Relaxed surfaces of MgSc2Na2Te5 (P3m1)

Miller indices refer to the conventional cell with roughly a = 4.2 Å, c = 18.3 Å. A slab's termination, or an adsorbate's site, needn't be the most stable one. Unless it was free, the lattice is the bulk crystal's, which may come from another functional.

A (01-12) slab (4 Mg, 8 Na, 8 Sc and 20 Te atoms), relaxed in r2SCAN+rVV10 with the first 15 atoms held:
40
Lattice="4.227 0 0 0 19.6775 0 0 0 28.5934" pbc="T T F"
Sc 0 14.032 12.095
Sc 0 6.243 12.588
Te 2.114 15.996 12.622
Na 0 18.411 12.969
Te 2.114 1.039 13.359
Mg 0 2.714 14.002
Te 0 8.665 14.246
Te 2.114 5.132 14.348
Na 2.114 11.106 14.582
Te 0 13.396 14.979
Sc 2.114 15.394 15.493
Sc 2.114 7.605 15.986
Te 0 17.358 16.02
Na 2.114 0.095 16.366
Te 0 2.401 16.757
Te 0 5.885 7.594
Na 2.114 8.354 7.647
Te 0 10.768 8.008
Sc 2.114 12.497 8.934
Te 0 14.532 9.202
Sc 2.114 5.18 9.34
Na 2.114 17.024 9.488
Te 0 19.295 9.63
Mg 2.114 0.986 10.622
Te 0 3.799 10.979
Te 2.114 7.479 10.976
Na 0 9.784 10.992
Te 2.114 11.994 11.706
Mg 2.114 3.924 17.671
Te 0 6.346 17.654
Te 2.114 10.037 17.754
Na 0 12.565 17.967
Te 2.114 14.806 18.46
Sc 0 16.859 18.757
Sc 0 8.651 19.271
Te 2.114 18.609 19.574
Na 0 1.307 19.814
Te 2.114 3.732 20.479
Mg 0 5.55 20.521
Te 2.114 7.778 21.053

A (11-20) slab (5 Mg, 10 Na, 10 Sc and 25 Te atoms), relaxed in r2SCAN+rVV10 with the first 10 atoms held:
50
Lattice="7.3214 0 0 0 18.2647 0 0 0 23.354" pbc="T T F"
Te 2.44 2.105 11.677
Sc 0 3.791 11.677
Te 4.881 5.423 11.677
Na 0 7.563 11.677
Te 2.44 9.541 11.677
Sc 4.881 11.204 11.677
Te 0 12.831 11.677
Na 2.44 14.944 11.677
Te 4.881 16.938 11.677
Mg 0 18.254 11.677
Te 4.995 17.124 7.063
Te 2.044 2.2 7.307
Te 4.96 5.297 7.349
Te 2.638 9.682 7.314
Te 7.177 12.677 7.293
Na 2.483 14.965 7.339
Na 0.141 7.678 7.423
Mg 7.254 0.206 7.822
Sc 7.204 3.815 7.945
Sc 4.895 11.215 7.883
Na 6.094 14.977 9.242
Mg 3.77 18.038 9.332
Na 3.739 7.595 9.393
Sc 1.231 11.231 9.441
Sc 3.577 3.805 9.461
Te 1.281 16.839 9.534
Te 1.253 5.554 9.639
Te 6.188 9.484 9.636
Te 3.615 12.945 9.635
Te 5.955 2.055 9.726
Te 5.955 2.055 13.628
Te 1.253 5.554 13.715
Te 6.188 9.484 13.718
Te 3.615 12.945 13.719
Te 1.281 16.839 13.82
Sc 3.577 3.805 13.893
Sc 1.231 11.231 13.913
Na 3.739 7.595 13.961
Mg 3.77 18.038 14.022
Na 6.094 14.977 14.112
Sc 7.204 3.815 15.409
Mg 7.254 0.206 15.532
Sc 4.895 11.215 15.471
Na 0.141 7.678 15.931
Te 2.044 2.2 16.047
Te 4.96 5.297 16.005
Te 2.638 9.682 16.04
Na 2.483 14.965 16.015
Te 7.177 12.677 16.061
Te 4.995 17.124 16.291

A (01-13) slab (4 Mg, 8 Na, 8 Sc and 20 Te atoms), relaxed in r2SCAN+rVV10 with the first 11 atoms held:
40
Lattice="4.227 0 0 -2.1135 21.3121 0 0 0 28.1701" pbc="T T F"
Sc 2.114 5.135 12.531
Na 0 10.254 13.725
Te 2.114 7.791 13.782
Te 2.114 12.578 13.751
Sc 0 14.632 13.94
Te 0 0.121 14.122
Te 2.114 16.655 14.147
Na 0 19.095 14.104
Te 0 4.319 14.446
Mg 2.114 1.877 14.49
Sc 0 7.021 15.668
Na 0 6.44 7.3
Te 2.114 17.334 7.312
Te 2.114 8.805 7.362
Te 2.114 3.93 7.55
Na 0 15.044 7.718
Te 2.114 12.707 7.834
Sc 0 10.673 7.948
Mg 0 18.651 8.225
Sc 0 3.564 9.387
Na 2.114 8.391 10.523
Te 0 6.032 10.698
Te 0 10.713 10.747
Te 0 19.723 10.706
Sc 2.114 12.795 10.811
Na 2.114 17.216 10.833
Te 0 14.812 10.97
Te 2.114 2.421 11.23
Mg 0 0.145 11.406
Te 0 9.638 16.859
Na 2.114 12.074 16.907
Te 0 14.493 16.909
Sc 2.114 16.574 16.936
Mg 0 3.795 17.313
Te 2.114 1.988 17.365
Te 0 18.44 17.426
Na 2.114 20.861 17.365
Te 2.114 5.995 17.532
Sc 2.114 8.574 18.827
Te 0 8.546 20.588

A (0001) slab (2 Mg, 4 Na, 4 Sc and 10 Te atoms), relaxed in r2SCAN+rVV10 with the first 10 atoms held:
20
Lattice="4.227 0 0 0 7.3214 0 0 0 33.1647" pbc="T T F"
Te 0 2.44 12.876
Te 2.114 6.101 12.876
Sc 0 0 14.562
Sc 2.114 3.661 14.562
Te 2.114 1.22 16.194
Te 0 4.881 16.194
Na 0 0 18.334
Na 2.114 3.661 18.334
Te 0 2.44 20.312
Te 2.114 6.101 20.312
Na 2.114 6.104 7.857
Te 2.114 1.31 9.354
Te 0 4.859 9.477
Mg 0 0.083 10.62
Mg 2.114 3.644 10.785
Sc 0 4.896 21.93
Sc 2.114 1.203 21.986
Te 2.114 3.718 23.606
Te 0 7.264 23.608
Na 0 2.413 25.177
